Relaxed structures: Ge/Zn0.4375Cd0.5625S on GaAs(110)

Each layer is strained to the substrate's lattice, and an alloy is one quasirandom cell.

A superlattice of the two layers (Cd18Ge64S32Zn14), relaxed in r2SCAN:
128
Lattice="7.9917 0 0 0 11.302 0 0 0 31.9424" pbc="T T T"
Ge 1.995 9.946 0.939
Ge 5.99 4.433 1.031
Ge 5.994 10.036 1.05
Ge 0.025 0.08 1.112
Ge 3.969 0.077 1.102
Ge 2.001 4.389 1.051
Ge 0.018 5.79 1.129
Ge 3.976 5.797 1.143
Ge 0.008 1.66 3.002
Ge 3.992 1.658 2.998
Ge 5.996 3.072 3.048
Ge 0.007 7.325 3.04
Ge 3.994 7.33 3.047
Ge 2.001 3.068 3.083
Ge 1.999 8.732 3.054
Ge 5.997 8.725 3.089
Ge 0.002 0.239 5.008
Ge 4.005 0.238 5.009
Ge 0.003 5.869 5.019
Ge 4.005 5.869 5.017
Ge 2.003 10.136 5.047
Ge 2.004 4.464 5.078
Ge 5.999 4.451 5.06
Ge 6.001 10.128 5.075
Ge 0.009 1.64 7.015
Ge 4.005 1.64 7.02
Ge 0.009 7.293 7.014
Ge 4.005 7.299 7.002
Ge 2.006 8.709 7.036
Ge 2.006 3.049 7.067
Ge 6.004 3.05 7.057
Ge 6.004 8.708 7.06
Ge 0.011 0.222 9.008
Ge 4.005 0.221 9.017
Ge 6.003 4.474 9.04
Ge 0.013 5.88 9.012
Ge 4.005 5.88 8.989
Ge 2.008 10.109 9.046
Ge 2.011 4.468 9.056
Ge 6.004 10.112 9.061
Ge 4.007 1.636 11.011
Ge 0.01 1.653 10.988
Ge 6 3.056 11.034
Ge 0.011 7.281 11.012
Ge 4.005 7.272 10.985
Ge 2.012 8.69 11.049
Ge 2.013 3.055 11.06
Ge 6 8.687 11.055
Ge 0.006 0.246 12.97
Ge 4.008 0.246 13.017
Ge 6.005 4.463 13.042
Ge 0.009 5.886 13.014
Ge 4.006 5.884 12.985
Ge 2 10.146 13.031
Ge 6.01 10.134 13.038
Ge 2.005 4.465 13.076
Ge 6.019 2.893 14.941
Ge 1.981 8.607 14.947
Ge 1.983 2.882 14.979
Ge 3.999 7.252 14.988
Ge 6.026 8.603 14.963
Ge 0.001 1.451 15.076
Ge 4.006 1.493 15.116
Ge 0.016 7.157 15.091
S 6.108 4.154 16.911
Zn 0.03 5.591 16.917
Cd 3.954 5.579 16.887
Zn 0.023 11.186 16.913
Zn 3.97 11.192 16.922
S 1.881 4.051 17.031
S 1.996 9.78 17.009
S 5.994 9.816 16.998
S 7.987 6.976 18.835
Zn 6.007 8.282 18.83
S 0.109 1.153 18.884
S 3.861 1.177 18.888
Zn 1.968 2.546 18.862
Cd 5.992 2.534 18.878
S 3.991 7.076 18.94
Zn 1.974 8.273 18.895
S 1.983 3.895 20.772
S 5.994 9.552 20.773
S 5.983 4.031 20.908
Cd 0.034 5.519 20.913
Cd 3.936 5.506 20.91
Cd 0.034 11.011 20.937
Cd 3.931 10.988 20.934
S 1.965 9.411 20.952
Cd 1.975 2.584 22.944
Cd 6.001 2.573 22.965
S 3.872 6.946 22.974
Zn 1.973 8.273 23.01
Cd 6.015 8.287 22.97
S 3.986 1.05 23.061
S 7.985 1.022 23.072
S 0.119 6.853 23.065
S 6.109 4.177 24.909
S 1.993 9.662 24.925
S 1.868 4.037 25.017
Zn 0.033 5.503 24.969
Cd 3.948 5.468 25.009
S 5.988 9.784 25.026
Zn 0.032 10.999 24.982
Zn 3.954 11.011 24.967
S 0.119 1.126 26.829
S 3.86 1.165 26.799
Cd 6.003 2.529 26.824
Zn 1.967 2.551 26.818
S 7.99 6.983 26.787
Zn 1.974 8.286 26.839
Zn 6.014 8.293 26.827
S 3.994 7.08 26.939
S 1.993 3.896 28.71
S 5.987 4.026 28.847
S 5.997 9.549 28.761
Cd 0.037 5.492 28.854
Cd 3.946 5.49 28.913
S 1.978 9.399 28.901
Cd 0.042 11.001 28.921
Cd 3.935 10.986 28.87
S 0.001 1.18 30.997
S 3.991 1.156 30.971
Cd 2.005 2.8 31.005
S 0.109 6.915 31.015
S 3.88 6.93 31.043
Zn 1.988 8.382 31.032
Cd 5.996 8.421 31.032
Cd 5.982 2.778 31.05
